Relaxed point defects in YSc3O6 (Ia-3)

Each is one defect in a periodic cell, named by the atoms that it adds and removes. Nearby atoms may have rearranged, and its site needn't be the most stable one. Unless it was free, the lattice is the bulk crystal's, which may come from another functional.

Pb in place of one Y atom (O48PbSc24Y7, charge +1), loosely relaxed in r2SCAN:
80
Lattice="0 0 -10.0318 0 10.0318 0 10.0318 0 0" pbc="T T T"
Sc 7.506 2.199 -10.027
Sc 2.517 2.822 -10.006
O 8.585 8.734 -9.07
O 3.539 1.327 -9.01
O 6.51 3.695 -9.014
O 1.48 6.357 -9.007
O 9.064 1.442 -8.739
O 1.025 3.541 -8.709
O 6.038 6.513 -8.724
O 3.967 8.547 -8.718
O 6.358 1.027 -8.554
O 8.709 6.063 -8.554
O 1.296 9.063 -8.594
O 3.692 3.993 -8.547
Sc 5.024 2.51 -7.833
Sc 0.006 7.507 -7.837
Sc 2.822 0.029 -7.517
Sc 2.201 5.025 -7.522
Sc 7.219 5.024 -7.526
Sc 7.831 10.023 -7.512
Sc 0.028 2.519 -7.212
Sc 5.006 7.522 -7.225
O 1.326 1.025 -6.496
O 8.717 3.992 -6.518
O 3.688 6.046 -6.502
O 6.334 9.011 -6.517
O 9.003 8.55 -6.362
O 3.992 1.489 -6.341
O 6.043 3.534 -6.347
O 1.02 6.513 -6.34
O 8.549 1.319 -6.066
O 1.487 3.692 -6.041
O 6.495 6.342 -6.05
O 3.516 8.718 -6.045
Y -0.001 0 -5.018
Y 5.013 -0.001 -5.021
Sc 2.511 2.202 -5.009
Sc 7.52 2.81 -5.03
Y 5.015 5.017 -5.022
Y 10.03 5.014 -5.022
Sc 2.508 7.22 -5.01
Sc 7.518 7.827 -5.031
O 6.511 1.311 -3.995
O 3.534 3.69 -3.991
O 8.542 6.336 -3.998
O 1.481 8.711 -3.972
O 1.027 1.482 -3.677
O 9.008 3.519 -3.701
O 3.985 6.495 -3.694
O 6.036 8.543 -3.7
O 3.696 1.02 -3.522
O 6.338 3.985 -3.541
O 1.309 6.04 -3.524
O 8.702 9.005 -3.545
Sc 5.023 2.508 -2.813
Sc 10 7.513 -2.827
Sc 2.199 0.008 -2.529
Sc 2.806 5.007 -2.515
Sc 7.824 5.004 -2.517
Sc 7.207 10 -2.522
Sc 10.021 2.523 -2.204
Sc 5.004 7.521 -2.21
O 1.316 3.969 -1.489
O 6.334 6.037 -1.494
O 3.672 9.004 -1.483
O 8.733 0.966 -1.447
O 6.062 1.484 -1.324
O 3.988 3.52 -1.317
O 9.003 6.488 -1.334
O 0.964 8.59 -1.301
O 1.442 1.295 -0.971
O 8.549 3.673 -1.032
O 3.52 6.333 -1.025
O 6.487 8.701 -1.031
Y 5.017 0.002 -0.004
Pb 10.029 0 -0.004
Y 5.016 5.014 -0.003
Y 10.03 5.015 -0.003
Sc 7.513 7.206 -0.033
Sc 2.522 7.83 -0.015

Pb in place of one Y atom (O96PbSc48Y15, charge -1), relaxed in r2SCAN:
160
Lattice="-10.0318 -10.0318 0 -10.0318 0 -10.0318 0 -10.0318 -10.0318" pbc="T T T"
O -11.66 -11.438 -18.885
O -14.036 -13.58 -18.733
O -16.363 -16.069 -18.573
Sc -12.85 -15.056 -17.553
Sc -12.257 -10.008 -17.542
Sc -10.048 -7.523 -17.251
Sc -15.037 -12.538 -17.243
O -16.365 -14.026 -16.533
O -13.727 -11.053 -16.509
O -8.712 -9.004 -16.538
O -16.069 -18.574 -16.363
O -14.027 -16.534 -16.364
O -11.041 -11.527 -16.319
O -18.574 -16.363 -16.068
O -13.556 -13.726 -16.063
O -11.512 -8.706 -16.026
Sc -17.554 -12.85 -15.055
Sc -7.526 -7.828 -15.052
Sc -12.539 -17.243 -15.036
Y -15.044 -15.044 -15.044
Y -10.032 -15.045 -15.047
Sc -12.534 -12.227 -15.037
Y -15.048 -10.032 -15.044
Y -10.024 -10.03 -15.046
O -13.58 -18.734 -14.035
O -16.534 -16.365 -14.026
O -11.51 -13.716 -14.016
O -8.535 -11.352 -14.021
O -13.569 -8.705 -14.018
O -11.053 -16.51 -13.726
O -16.063 -13.556 -13.725
O -14.017 -11.509 -13.715
O -9.005 -8.541 -13.722
O -11.055 -6.498 -13.72
O -13.726 -16.064 -13.555
O -18.734 -14.036 -13.579
O -8.705 -14.02 -13.568
O -6.343 -9.009 -13.565
O -11.345 -11.044 -13.542
Sc -15.056 -17.554 -12.849
Sc -10.026 -12.535 -12.844
Sc -17.243 -15.037 -12.538
Sc -12.227 -15.037 -12.533
Sc -12.845 -10.026 -12.534
Sc -7.828 -10.03 -12.538
Sc -2.822 -10.013 -12.549
Sc -12.234 -5.011 -12.536
Sc -10.008 -17.543 -12.256
Sc -15.038 -12.534 -12.226
Sc -5.011 -12.537 -12.233
Sc -10.031 -7.521 -12.232
O -11.438 -18.885 -11.659
O -8.707 -16.027 -11.511
O -13.716 -14.017 -11.509
O -6.337 -11.056 -11.518
O -16.319 -11.04 -11.527
O -11.352 -9.003 -11.511
O -8.708 -6.038 -11.526
O -18.886 -11.659 -11.437
O -9.004 -11.512 -11.351
O -14.022 -8.535 -11.351
O -4.042 -8.549 -11.353
O -6.043 -6.492 -11.357
O -11.06 -3.52 -11.351
O -11.044 -13.543 -11.344
O -16.51 -13.727 -11.052
O -6.499 -13.721 -11.054
O -3.52 -11.352 -11.059
O -8.549 -8.709 -11.055
O -11.519 -6.337 -11.056
O -11.528 -16.319 -11.04
O -13.544 -11.345 -11.043
Sc -2.515 -7.805 -10.057
Sc -7.524 -17.252 -10.047
Y -15.045 -15.048 -10.031
Y -10.03 -15.047 -10.022
Sc -12.535 -12.845 -10.025
Sc -17.544 -12.257 -10.007
Sc -7.521 -12.233 -10.03
Y -15.047 -10.023 -10.03
Y -10.03 -10.03 -10.03
Y -5.01 -10.04 -10.028
Sc -12.539 -7.828 -10.029
Sc -7.525 -7.216 -10.034
Y -10.028 -5.01 -10.04
Sc -12.549 -2.822 -10.012
O -8.541 -13.723 -9.004
O -11.512 -11.351 -9.003
O -16.538 -8.711 -9.003
O -6.515 -8.716 -9.014
O -13.566 -6.343 -9.008
O -3.547 -6.336 -9.008
O -8.535 -3.735 -9.016
O -9.004 -16.538 -8.71
O -14.02 -13.568 -8.704
O -16.028 -11.512 -8.706
O -6.038 -11.527 -8.708
O -11.056 -8.548 -8.708
O -9.015 -6.515 -8.716
O -1.148 -8.436 -8.649
O -6.343 -6.042 -8.551
O -11.352 -14.021 -8.534
O -8.709 -11.056 -8.548
O -13.723 -9.006 -8.54
O -3.735 -9.016 -8.534
O -11.354 -4.042 -8.549
O -8.65 -1.148 -8.435
Sc -10.03 -12.539 -7.827
Sc -15.053 -7.526 -7.828
Sc -5.023 -7.528 -7.834
Sc -10.058 -2.516 -7.805
Sc -7.828 -15.053 -7.525
Sc -17.252 -10.048 -7.523
Sc -12.233 -10.031 -7.521
Sc -7.216 -10.034 -7.524
Sc -7.835 -5.023 -7.527
Sc -2.818 -5.024 -7.524
Sc -10.035 -7.524 -7.216
Sc -5.009 -2.508 -7.213
O -13.721 -11.054 -6.498
O -8.716 -9.015 -6.514
O -11.358 -6.043 -6.491
O -1.328 -6.032 -6.49
O -6.337 -3.998 -6.504
O -9.009 -13.566 -6.342
O -11.056 -11.519 -6.336
O -6.043 -8.552 -6.342
O -3.999 -6.505 -6.335
O -9.009 -3.546 -6.335
O -6.492 -11.358 -6.043
O -11.527 -8.708 -6.038
O -8.552 -6.343 -6.042
O -3.529 -3.697 -6.035
O -6.491 -1.328 -6.032
Sc -12.537 -12.234 -5.01
Y -10.04 -10.028 -5.01
Sc -7.528 -7.834 -5.022
Sc -2.508 -7.213 -5.008
Y -5.017 -5.017 -5.016
Y 0 -5.018 -5.018
Sc -7.525 -2.817 -5.023
Y -5.019 0.001 -5.018
O -8.549 -11.354 -4.042
O -6.505 -6.336 -3.998
O -1.488 -3.702 -3.997
O -9.016 -8.535 -3.734
O -6.036 -3.528 -3.696
O -3.998 -1.488 -3.702
O -11.352 -11.059 -3.52
O -6.336 -9.009 -3.546
O -3.697 -6.036 -3.528
Sc -10.013 -12.549 -2.822
Sc -5.024 -7.525 -2.816
Sc -7.805 -10.058 -2.515
Sc -7.213 -5.009 -2.507
O -3.703 -3.998 -1.488
O -6.033 -6.491 -1.327
O -8.435 -8.65 -1.147
Y -5.019 -5.019 0.001
Pb -0.032 -0.032 -0.031

Pb in place of one Y atom (O96PbSc48Y15, atomic moments summing to 0.9 μB), loosely relaxed in r2SCAN:
160
Lattice="-10.0318 -10.0318 0 -10.0318 0 -10.0318 0 -10.0318 -10.0318" pbc="T T T"
O -11.565 -11.379 -18.995
O -14.027 -13.566 -18.742
O -16.367 -16.069 -18.575
Sc -12.848 -15.051 -17.556
Sc -12.242 -10.023 -17.543
Sc -15.044 -12.538 -17.248
Sc -10.026 -7.518 -17.241
O -16.367 -14.023 -16.534
O -13.725 -11.052 -16.529
O -8.708 -9.006 -16.533
O -16.069 -18.574 -16.367
O -14.023 -16.534 -16.368
O -11.054 -11.521 -16.359
O -18.574 -16.367 -16.069
O -13.559 -13.726 -16.07
O -11.514 -8.709 -16.058
Sc -17.556 -12.849 -15.051
Sc -12.537 -17.247 -15.045
Y -15.046 -15.047 -15.047
Sc -12.538 -12.232 -15.044
Y -10.03 -10.038 -15.048
Sc -7.522 -7.829 -15.043
O -13.565 -18.742 -14.028
O -16.533 -16.367 -14.024
O -11.517 -13.725 -14.024
O -8.542 -11.354 -14.025
O -13.563 -8.709 -14.025
O -11.052 -16.529 -13.726
O -16.069 -13.559 -13.726
O -14.024 -11.517 -13.725
O -9.009 -8.547 -13.727
O -11.053 -6.502 -13.725
O -13.726 -16.07 -13.56
O -18.742 -14.028 -13.566
O -8.708 -14.025 -13.564
O -11.352 -11.052 -13.557
O -6.339 -9.011 -13.562
Sc -15.05 -17.557 -12.848
Sc -10.03 -12.539 -12.848
Sc -17.247 -15.045 -12.539
Sc -12.231 -15.043 -12.538
Sc -12.847 -10.031 -12.54
Sc -7.831 -10.032 -12.539
Sc -2.823 -10.038 -12.547
Sc -12.235 -5.02 -12.542
Sc -10.022 -17.541 -12.242
Sc -15.044 -12.538 -12.231
Sc -5.02 -12.542 -12.234
Sc -10.032 -7.525 -12.233
O -11.378 -18.995 -11.565
O -8.709 -16.056 -11.514
O -13.726 -14.024 -11.517
O -16.36 -11.054 -11.521
O -6.337 -11.054 -11.517
O -11.353 -9.009 -11.518
O -8.709 -6.039 -11.522
O -11.052 -13.556 -11.353
O -18.994 -11.564 -11.379
O -9.009 -11.518 -11.354
O -4.006 -8.55 -11.355
O -14.024 -8.543 -11.354
O -6.038 -6.5 -11.355
O -11.057 -3.53 -11.357
O -11.522 -16.359 -11.054
O -16.529 -13.726 -11.053
O -6.502 -13.725 -11.053
O -13.556 -11.353 -11.053
O -3.531 -11.356 -11.059
O -8.547 -8.71 -11.056
O -11.517 -6.337 -11.055
Sc -7.518 -17.241 -10.027
Y -10.038 -15.048 -10.031
Sc -12.539 -12.847 -10.03
Sc -17.541 -12.242 -10.023
Sc -7.524 -12.232 -10.032
Y -15.047 -10.03 -10.038
Y -10.032 -10.032 -10.032
Y -5.016 -10.034 -10.027
Sc -12.539 -7.832 -10.033
Sc -2.523 -7.823 -10.041
Sc -7.524 -7.217 -10.034
Y -10.026 -5.017 -10.035
Y -5.016 -5.016 -10.032
Sc -12.547 -2.823 -10.038
O -8.546 -13.727 -9.009
O -11.517 -11.354 -9.009
O -16.533 -8.707 -9.007
O -6.507 -8.712 -9.012
O -13.562 -6.339 -9.012
O -3.534 -6.339 -9.012
O -8.543 -3.705 -9.01
O -9.006 -16.533 -8.708
O -14.025 -13.564 -8.709
O -16.057 -11.513 -8.71
O -6.039 -11.521 -8.71
O -11.055 -8.547 -8.711
O -1.07 -8.498 -8.685
O -9.011 -6.508 -8.712
O -11.355 -4.006 -8.551
O -11.354 -14.025 -8.543
O -8.71 -11.056 -8.547
O -13.727 -9.01 -8.547
O -3.705 -9.01 -8.543
O -6.338 -6.04 -8.547
O -8.684 -1.071 -8.498
Sc -10.032 -12.54 -7.832
Sc -15.043 -7.522 -7.829
Sc -5.02 -7.526 -7.833
Sc -10.04 -2.523 -7.821
Sc -7.828 -15.044 -7.522
Sc -17.241 -10.026 -7.517
Sc -12.232 -10.032 -7.525
Sc -7.216 -10.033 -7.525
Sc -7.832 -5.021 -7.527
Sc -2.816 -5.019 -7.526
Sc -10.033 -7.525 -7.216
Sc -5.013 -2.507 -7.216
O -13.725 -11.053 -6.502
O -8.712 -9.012 -6.508
O -11.355 -6.039 -6.501
O -1.321 -6.036 -6.499
O -6.338 -3.994 -6.505
O -9.011 -13.563 -6.339
O -11.054 -11.517 -6.337
O -6.04 -8.547 -6.339
O -3.994 -6.505 -6.338
O -9.011 -3.536 -6.338
O -6.5 -11.355 -6.039
O -11.521 -8.71 -6.039
O -8.547 -6.339 -6.04
O -3.53 -3.696 -6.041
O -6.498 -1.322 -6.037
Sc -12.542 -12.235 -5.021
Y -10.033 -10.026 -5.016
Y -5.016 -10.032 -5.016
Sc -7.526 -7.832 -5.02
Sc -2.507 -7.215 -5.013
Y -10.032 -5.016 -5.017
Y -5.017 -5.017 -5.018
Y 0 -5.016 -5.016
Sc -7.525 -2.816 -5.02
Y -5.016 0 -5.016
O -8.549 -11.355 -4.007
O -6.504 -6.338 -3.994
O -1.489 -3.697 -3.995
O -9.01 -8.542 -3.706
O -6.04 -3.53 -3.696
O -3.995 -1.49 -3.698
O -11.356 -11.058 -3.531
O -6.338 -9.012 -3.535
O -3.696 -6.041 -3.531
Sc -10.037 -12.546 -2.824
Sc -5.019 -7.526 -2.816
Sc -7.822 -10.041 -2.523
Sc -7.215 -5.013 -2.508
O -3.697 -3.996 -1.49
O -6.036 -6.498 -1.322
O -8.498 -8.685 -1.071
Y -5.015 -5.016 -0.001
Pb 0.001 0.002 0.001
